Relaxed structures: P63/mmc InGaO3(0001) on Pmc21 ScAlN2(100) [wurtzite (11-20)]

6 cells of InGaO3(0001) on 2 of ScAlN2(100), with [01-10] along [010]; the film is strained by +2.8% and −1.0% in the plane and −0.8% along its normal. The learned potential PET-MAD placed the film on the substrate, for up to three pairs of terminations. DFT then relaxed up to 6 Å on each side of the interface, with the rest of the substrate held and the rest of the film rigid, and the same atoms of each slab alone.

The interface (24 Al, 18 Ga, 18 In, 48 N, 54 O and 24 Sc atoms), relaxed in r2SCAN+rVV10:
186
Lattice="0 5.9155 0 -9.8678 0 0 0 0 51.2" pbc="T T F"
Sc -7.434 1.011 6.525
Sc -2.5 1.011 6.525
Sc -4.967 4.91 6.527
Sc -0.033 4.91 6.527
N -5.326 0.983 6.661
N -0.392 0.983 6.661
N -7.79 4.938 6.661
N -2.856 4.938 6.661
Al -9.816 1.985 8.205
Al -4.882 1.985 8.205
N -7.916 2.125 8.163
N -2.982 2.125 8.163
N -5.446 3.794 8.163
N -0.512 3.794 8.163
Al -7.347 3.933 8.204
Al -2.413 3.933 8.204
Sc -7.414 1.039 9.866
Sc -2.48 1.039 9.866
N -5.247 1.086 9.891
N -0.313 1.086 9.891
N -7.714 4.832 9.892
N -2.78 4.832 9.892
Sc -4.944 4.878 9.867
Sc -0.01 4.878 9.867
Al -9.776 2.013 11.529
Al -4.842 2.013 11.529
N -7.898 2.132 11.529
N -2.964 2.132 11.529
N -5.431 3.784 11.529
N -0.497 3.784 11.529
Al -7.309 3.903 11.529
Al -2.375 3.903 11.529
Sc -7.404 1.038 13.19
Sc -2.47 1.038 13.19
N -5.242 1.085 13.19
N -0.308 1.085 13.19
N -7.709 4.83 13.19
N -2.775 4.83 13.19
Sc -4.937 4.878 13.19
Sc -0.003 4.878 13.19
Al -9.776 2.013 14.851
Al -4.842 2.013 14.851
N -7.898 2.132 14.851
N -2.964 2.132 14.851
N -5.431 3.784 14.851
N -0.497 3.784 14.851
Al -7.309 3.903 14.851
Al -2.375 3.903 14.851
Sc -7.404 1.038 16.512
Sc -2.47 1.038 16.512
N -5.242 1.085 16.512
N -0.308 1.085 16.512
N -7.709 4.83 16.512
N -2.775 4.83 16.512
Sc -4.937 4.878 16.512
Sc -0.003 4.878 16.512
Al -9.776 2.013 18.173
Al -4.842 2.013 18.173
N -7.898 2.132 18.173
N -2.964 2.132 18.173
N -5.431 3.784 18.173
N -0.497 3.784 18.173
Al -7.309 3.903 18.173
Al -2.375 3.903 18.173
Sc -7.404 1.038 19.834
Sc -2.47 1.038 19.834
N -5.242 1.085 19.834
N -0.308 1.085 19.834
N -7.709 4.83 19.834
N -2.775 4.83 19.834
Sc -4.937 4.878 19.834
Sc -0.003 4.878 19.834
Al -7.296 3.878 21.444
Al -9.785 2.019 21.479
Al -4.834 2.019 21.488
N -7.896 2.113 21.475
N -2.948 2.103 21.531
N -5.395 3.813 21.536
N -0.514 3.811 21.526
Al -2.392 3.881 21.48
N -0.438 1.073 23.045
N -7.757 4.79 23.027
Sc -7.365 0.979 23.142
N -5.172 1.086 23.113
Sc -2.564 0.991 23.228
N -2.808 4.766 23.203
Sc -0.013 4.91 23.171
Sc -4.983 4.869 23.282
Al -7.423 3.692 24.547
Al -2.317 3.726 24.64
Al -9.771 1.916 24.717
N -7.99 2.015 24.672
Al -4.919 1.93 24.88
N -5.56 3.694 24.929
N -3.006 2.104 25.043
N -0.532 3.752 24.985
O -0.629 0.685 25.828
O -7.849 4.871 25.828
O -5.089 0.549 25.885
Ga -9.635 4.985 26.247
Ga -6.004 5.004 26.276
Ga -2.305 1.267 26.62
O -2.76 5.683 27.695
O -1.409 2.203 28.038
O -4.468 2.235 28.134
O -9.545 5.029 28.086
O -6.136 5.023 28.107
O -7.842 2.085 28.16
In -4.512 0.246 28.989
In -7.813 0.182 29.128
In -9.457 3.065 29.078
In -6.188 3.071 29.113
In -1.255 0.143 29.214
In -2.935 3.059 29.296
O -1.267 4.099 30.136
O -7.843 4.157 30.149
O -4.493 4.225 30.137
O -9.519 1.146 30.162
O -6.147 1.129 30.167
O -2.887 1.106 30.206
O -7.828 0.123 32.102
O -4.539 0.123 32.102
O -1.249 0.123 32.102
Ga -9.473 1.132 32.102
Ga -6.183 1.132 32.102
Ga -2.894 1.132 32.102
O -9.473 3.081 32.102
O -6.183 3.081 32.102
O -2.894 3.081 32.102
Ga -7.828 4.09 32.102
Ga -4.539 4.09 32.102
Ga -1.249 4.09 32.102
O -9.473 1.158 34.05
O -6.184 1.158 34.05
O -2.894 1.158 34.05
O -7.828 4.115 34.05
O -4.539 4.115 34.05
O -1.25 4.115 34.05
In -7.828 0.163 35.086
In -4.539 0.163 35.086
In -1.25 0.163 35.086
In -9.473 3.121 35.086
In -6.184 3.121 35.086
In -2.894 3.121 35.086
O -7.828 2.126 36.123
O -4.539 2.126 36.123
O -1.25 2.126 36.123
O -9.473 5.084 36.123
O -6.184 5.084 36.123
O -2.894 5.084 36.123
O -7.828 0.204 38.069
O -4.539 0.204 38.069
O -1.25 0.204 38.069
Ga -7.828 2.153 38.07
Ga -4.539 2.153 38.07
Ga -1.25 2.153 38.07
O -9.473 3.162 38.069
O -6.183 3.162 38.069
O -2.894 3.162 38.069
Ga -9.473 5.111 38.07
Ga -6.184 5.111 38.07
Ga -2.894 5.111 38.07
O -7.827 2.141 39.978
O -4.538 2.141 39.978
O -1.248 2.141 39.978
O -9.472 5.057 40.058
O -6.183 5.057 40.058
O -2.893 5.057 40.058
In -9.472 3.08 40.977
In -6.182 3.08 40.977
In -2.893 3.08 40.977
In -7.827 0.214 41.113
In -4.537 0.214 41.113
In -1.248 0.214 41.113
O -9.472 1.195 42.058
O -6.183 1.195 42.058
O -2.893 1.195 42.058
O -7.826 4.046 42.166
O -4.537 4.046 42.166
O -1.248 4.046 42.166
Ga -7.828 3.67 43.947
Ga -4.539 3.67 43.947
Ga -1.249 3.67 43.947
O -9.473 3.588 44.667
O -6.183 3.588 44.667
O -2.894 3.588 44.667

The strained slab of P63/mmc InGaO3(0001) alone (18 Ga, 18 In and 54 O atoms), relaxed in r2SCAN+rVV10:
90
Lattice="0 5.9155 0 -9.8678 0 0 0 0 33.6" pbc="T T F"
O -7.827 5.629 7.246
O -4.538 5.63 7.246
O -1.249 5.629 7.246
Ga -9.472 5.556 7.96
Ga -6.183 5.556 7.96
Ga -2.893 5.557 7.96
O -9.471 5.139 9.728
O -6.181 5.139 9.728
O -2.892 5.139 9.728
O -7.825 2.068 9.823
O -4.536 2.068 9.823
O -1.247 2.068 9.823
In -9.47 3.056 10.772
In -6.181 3.056 10.772
In -2.892 3.056 10.772
In -7.826 0.189 10.92
In -4.536 0.189 10.92
In -1.247 0.189 10.92
O -7.825 4.127 11.833
O -4.536 4.127 11.833
O -1.247 4.127 11.833
O -9.47 1.134 11.914
O -6.181 1.134 11.914
O -2.892 1.134 11.914
O -7.825 0.113 13.819
O -4.536 0.113 13.819
O -1.247 0.113 13.819
Ga -9.47 1.122 13.819
Ga -6.181 1.122 13.819
Ga -2.891 1.122 13.819
O -9.47 3.071 13.819
O -6.181 3.071 13.819
O -2.892 3.071 13.819
Ga -7.825 4.079 13.819
Ga -4.536 4.079 13.819
Ga -1.247 4.079 13.819
O -9.47 1.147 15.767
O -6.181 1.147 15.767
O -2.892 1.147 15.767
O -7.826 4.105 15.767
O -4.536 4.105 15.767
O -1.247 4.105 15.767
In -7.826 0.152 16.803
In -4.536 0.152 16.803
In -1.247 0.152 16.803
In -9.47 3.11 16.803
In -6.181 3.11 16.803
In -2.892 3.11 16.803
O -7.826 2.115 17.84
O -4.536 2.115 17.84
O -1.247 2.115 17.84
O -9.47 5.073 17.84
O -6.181 5.073 17.84
O -2.892 5.073 17.84
O -7.825 0.194 19.786
O -4.536 0.194 19.786
O -1.247 0.194 19.786
Ga -7.826 2.142 19.787
Ga -4.536 2.142 19.787
Ga -1.247 2.142 19.787
O -9.47 3.151 19.786
O -6.181 3.151 19.786
O -2.892 3.151 19.786
Ga -9.47 5.1 19.787
Ga -6.181 5.1 19.787
Ga -2.892 5.1 19.787
O -7.824 2.131 21.695
O -4.535 2.131 21.695
O -1.246 2.131 21.695
O -9.469 5.046 21.775
O -6.18 5.046 21.775
O -2.891 5.046 21.775
In -9.469 3.069 22.695
In -6.18 3.069 22.695
In -2.89 3.069 22.695
In -7.824 0.203 22.829
In -4.535 0.203 22.829
In -1.246 0.203 22.829
O -9.469 1.184 23.775
O -6.18 1.184 23.775
O -2.891 1.184 23.775
O -7.824 4.035 23.883
O -4.534 4.035 23.883
O -1.245 4.035 23.883
Ga -7.825 3.659 25.664
Ga -4.536 3.659 25.664
Ga -1.247 3.659 25.664
O -9.47 3.578 26.384
O -6.181 3.578 26.384
O -2.892 3.578 26.384

The interface (24 Al, 18 Ga, 18 In, 48 N, 54 O and 24 Sc atoms), relaxed in r2SCAN+rVV10:
186
Lattice="0 5.9155 0 -9.8678 0 0 0 0 51.2" pbc="T T F"
N -7.95 2.082 6.588
N -3.016 2.082 6.588
N -5.483 3.836 6.588
N -0.549 3.836 6.588
Al -9.702 2.229 6.897
Al -4.768 2.229 6.897
Al -7.235 3.689 6.897
Al -2.301 3.689 6.897
Sc -7.413 1.004 8.206
Sc -2.479 1.004 8.206
Sc -4.945 4.914 8.207
Sc -0.011 4.914 8.207
N -5.269 1.103 8.292
N -0.335 1.103 8.292
N -7.736 4.816 8.292
N -2.802 4.816 8.292
Al -9.78 2.025 9.947
Al -4.846 2.025 9.947
N -7.897 2.114 9.895
N -2.963 2.114 9.895
N -5.431 3.802 9.895
N -0.497 3.802 9.895
Al -7.314 3.891 9.946
Al -2.38 3.891 9.946
Sc -7.404 1.038 11.574
Sc -2.47 1.038 11.574
N -5.242 1.085 11.574
N -0.308 1.085 11.574
N -7.709 4.83 11.574
N -2.775 4.83 11.574
Sc -4.937 4.878 11.574
Sc -0.003 4.878 11.574
Al -9.776 2.013 13.235
Al -4.842 2.013 13.235
N -7.898 2.132 13.235
N -2.964 2.132 13.235
N -5.431 3.784 13.235
N -0.497 3.784 13.235
Al -7.309 3.903 13.235
Al -2.375 3.903 13.235
Sc -7.404 1.038 14.896
Sc -2.47 1.038 14.896
N -5.242 1.085 14.896
N -0.308 1.085 14.896
N -7.709 4.83 14.896
N -2.775 4.83 14.896
Sc -4.937 4.878 14.896
Sc -0.003 4.878 14.896
Al -9.776 2.013 16.556
Al -4.842 2.013 16.556
N -7.898 2.132 16.556
N -2.964 2.132 16.556
N -5.431 3.784 16.556
N -0.497 3.784 16.556
Al -7.309 3.903 16.556
Al -2.375 3.903 16.556
Sc -7.404 1.038 18.217
Sc -2.47 1.038 18.217
N -5.242 1.085 18.217
N -0.308 1.085 18.217
N -7.709 4.83 18.217
N -2.775 4.83 18.217
Sc -4.937 4.878 18.217
Sc -0.003 4.878 18.217
Al -9.776 2.013 19.878
Al -4.842 2.013 19.878
N -7.898 2.132 19.878
N -2.964 2.132 19.878
N -5.431 3.784 19.878
N -0.497 3.784 19.878
Al -7.309 3.903 19.878
Al -2.375 3.903 19.878
Sc -2.414 1.011 21.469
N -5.323 1.064 21.49
N -0.254 1.078 21.544
N -7.768 4.83 21.538
N -2.745 4.821 21.515
Sc -4.919 4.888 21.543
Sc -7.469 1.04 21.585
Sc -0.044 4.846 21.578
Al -4.865 2.007 23.084
N -2.995 2.078 23.057
Al -9.787 1.971 23.229
N -5.488 3.776 23.163
Al -2.426 3.842 23.186
Al -7.337 3.964 23.193
N -7.895 2.151 23.332
N -0.506 3.761 23.301
Sc -2.658 0.767 24.616
N -0.493 0.867 24.707
N -5.135 0.993 24.745
N -3.077 4.728 24.662
N -7.672 5.148 24.848
Sc -5.079 4.773 24.912
Sc -9.801 4.779 24.972
Sc -7.355 1.389 25.123
O -9.073 3.023 25.965
O -6.086 3.113 25.97
O -2.654 2.116 26.14
Ga -4.544 2.041 26.229
Ga -0.735 1.965 26.224
Ga -7.551 4.191 26.604
O -8.994 4.839 27.887
O -6.132 4.857 27.929
O -4.421 1.837 28.064
O -0.87 1.815 28.061
O -7.56 1.913 28.068
O -2.632 4.827 28.084
In -2.641 2.872 28.974
In -9.168 2.873 29.106
In -5.977 2.876 29.144
In -4.28 5.78 29.06
In -1.011 5.78 29.087
In -7.574 5.908 29.156
O -9.263 0.879 30.133
O -5.885 0.881 30.14
O -2.646 0.961 30.086
O -4.317 3.849 30.094
O -0.952 3.841 30.088
O -7.583 3.904 30.154
Ga -9.219 0.873 32.057
Ga -5.93 0.873 32.057
Ga -2.64 0.873 32.057
O -9.219 2.822 32.057
O -5.93 2.822 32.057
O -2.641 2.822 32.057
Ga -7.574 3.831 32.057
Ga -4.285 3.831 32.057
Ga -0.996 3.831 32.057
O -7.575 5.78 32.057
O -4.285 5.78 32.057
O -0.996 5.78 32.057
O -9.219 0.898 34.005
O -5.93 0.898 34.005
O -2.641 0.898 34.005
O -7.575 3.856 34.005
O -4.285 3.856 34.005
O -0.996 3.856 34.005
In -9.219 2.861 35.041
In -5.93 2.861 35.041
In -2.641 2.861 35.041
In -7.575 5.819 35.041
In -4.285 5.819 35.041
In -0.996 5.819 35.041
O -7.575 1.867 36.078
O -4.285 1.867 36.078
O -0.996 1.867 36.078
O -9.219 4.824 36.078
O -5.93 4.824 36.078
O -2.641 4.824 36.078
Ga -7.575 1.894 38.025
Ga -4.285 1.894 38.025
Ga -0.996 1.894 38.025
O -9.219 2.903 38.025
O -5.93 2.903 38.025
O -2.641 2.903 38.025
Ga -9.219 4.851 38.025
Ga -5.93 4.851 38.025
Ga -2.641 4.851 38.025
O -7.575 5.86 38.025
O -4.285 5.86 38.025
O -0.996 5.86 38.025
O -9.218 4.84 39.933
O -5.929 4.84 39.933
O -2.64 4.84 39.933
O -7.574 1.84 40.013
O -4.285 1.84 40.013
O -0.995 1.84 40.013
In -7.574 5.778 40.933
In -4.284 5.778 40.933
In -0.995 5.778 40.933
In -9.218 2.912 41.068
In -5.929 2.912 41.068
In -2.639 2.912 41.068
O -7.574 3.893 42.013
O -4.285 3.893 42.013
O -0.995 3.893 42.013
O -9.217 0.829 42.121
O -5.928 0.829 42.121
O -2.639 0.829 42.121
Ga -9.219 0.453 43.902
Ga -5.93 0.453 43.902
Ga -2.641 0.453 43.902
O -7.575 0.371 44.622
O -4.285 0.371 44.622
O -0.996 0.371 44.622
